Crystal record: Mg2NiGa3 (Cmcm)

The starting structure is a guess, made by putting other elements into another crystal's structure, and relaxing or resizing it with learned potentials.

How was it computed?
We optimised the atoms and lattice with plane-wave r2SCAN in our DFT code, keeping the symmetry. We then ran the hybrid HSE06 (our DFT code) on the result. For comparison we relaxed it with PBEsol (our DFT code).

Computing times, on virtual CPUs of a shared AMD EPYC server
Method | k-points | One run
r2SCAN (our DFT code) | 7×7×4 | 83 s on 1 CPU
r2SCAN (VASP) | 7×7×4 | not given
PBEsol (our DFT code) | 7×7×4 | 48 s on 1 CPU
r2SCAN (our DFT code, second run) | 7×7×4 | 47 s on 1 CPU
HSE06 (our DFT code) | 7×7×4 | 94 s on 8 CPUs
HSE12 (our DFT code) | 7×7×4 | 60 s on 8 CPUs
One run is the wall time to compute the 12-atom cell from scratch, at fixed geometry with those k-points, plus any analysis of its bands, orbitals and charges, which differs between methods.

The properties listed below are for a state with no moment on Ni. HSE06 tends to make a metal's bands too wide and its moments too large, so a GGA is often nearer to measurement. The density of states is a broadened average over interpolated bands, and can be 20% or more from the value at the Fermi level itself.

Where are the atoms?
The crystal is orthorhombic (Cmcm). Its primitive cell in POSCAR format:
Mg2NiGa3
1.0
2.694 -4.2605 0
2.694 4.2605 0
0 0 8.2904
Mg Ni Ga
4 2 6
Direct
0.6728 0.3272 0.5635
0.3272 0.6728 0.4365
0.3272 0.6728 0.0635
0.6728 0.3272 0.9365
0.1653 0.8347 0.75
0.8347 0.1653 0.25
0 0 0.5
0 0 0
0.6501 0.8211 0.75
0.3499 0.1789 0.25
0.8211 0.6501 0.25
0.1789 0.3499 0.75

What is known of its stability?
At 0 K, PBEsol finds no imaginary vibration at the zone centre, though the machine-learned potential PET-OMat-S finds it unstable, with imaginary vibration in a supercell of 48 atoms (down to 30i cm⁻¹).

What does the calculation predict?
Property | r2SCAN | HSE06 | PBEsol
Formation energy (eV/atom) | −0.247 | n/a | −0.266
Volume per atom (Å³) | 15.86 | n/a | 15.81
Bulk modulus (GPa) | n/a | n/a | 83
Density of states within 0.4 eV of E_F (states/eV per atom) | 0.32 | 0.27 | 0.34

It has no band gap in r2SCAN, and the states at the Fermi level are mainly Ga p and Ni d. It has none in HSE06 or HSE12 either.